Relaxed structures from a DFT study of the Si vacancy on Lu-terminated CrB-type LuSi(010)

They can include metastable forms and reference structures, such as a clean host or a free molecule. Learned potentials proposed many of the starting structures, and made any amorphous part.

A slab (Lu32Si31), relaxed in r2SCAN with the first 16 atoms held:
63
Lattice="7.4968 -8.2702 0 7.4968 8.2702 0 0 0 23" pbc="T T F"
Lu 8.434 -6.203 6.5
Lu 4.686 -2.068 6.5
Lu 8.434 -2.068 6.5
Lu 12.182 -2.068 6.5
Lu 4.686 2.068 6.5
Lu 8.434 2.068 6.5
Lu 12.182 2.068 6.5
Lu 8.434 6.203 6.5
Si 6.56 -4.135 7.131
Si 10.308 -4.135 7.131
Si 2.811 0 7.131
Si 6.56 0 7.131
Si 10.308 0 7.131
Si 14.056 0 7.131
Si 6.56 4.135 7.131
Si 10.308 4.135 7.131
Si 4.683 -4.134 8.722
Si 8.434 -4.139 8.729
Si 0.937 0.004 8.729
Si 4.688 -0.001 8.722
Si 8.434 -0.008 8.718
Si 12.18 -0.001 8.722
Si 4.688 4.136 8.722
Si 8.434 4.143 8.718
Lu 6.554 -6.203 9.348
Lu 2.812 -2.063 9.337
Lu 6.559 -2.072 9.337
Lu 10.309 -2.072 9.337
Lu 2.817 2.068 9.348
Lu 6.569 2.068 9.32
Lu 10.299 2.068 9.32
Lu 6.559 6.207 9.337
Lu 4.679 -4.149 11.582
Lu 8.434 -4.146 11.592
Lu 0.937 0.011 11.591
Lu 4.692 0.015 11.582
Lu 8.434 -0.018 11.578
Lu 12.175 0.015 11.582
Lu 4.693 4.121 11.582
Lu 8.434 4.154 11.578
Si 2.822 -2.058 12.233
Si 6.549 -2.077 12.233
Si 10.319 -2.077 12.233
Si 6.588 2.068 12.178
Si 10.28 2.068 12.178
Si 6.549 6.212 12.233
Si 6.6 -6.202 12.297
Si 2.771 2.068 12.297
Si 4.712 2.068 13.796
Si 8.434 2.068 13.827
Si 12.156 2.068 13.796
Si 4.686 -2.067 13.896
Si 8.434 -2.113 13.864
Si 12.182 -2.067 13.896
Si 8.434 6.249 13.864
Lu 6.563 0.004 14.332
Lu 10.305 0.004 14.332
Lu 6.563 4.131 14.332
Lu 10.305 4.132 14.332
Lu 6.562 -4.188 14.369
Lu 10.306 -4.188 14.369
Lu 2.809 0.053 14.369
Lu 14.059 0.054 14.369
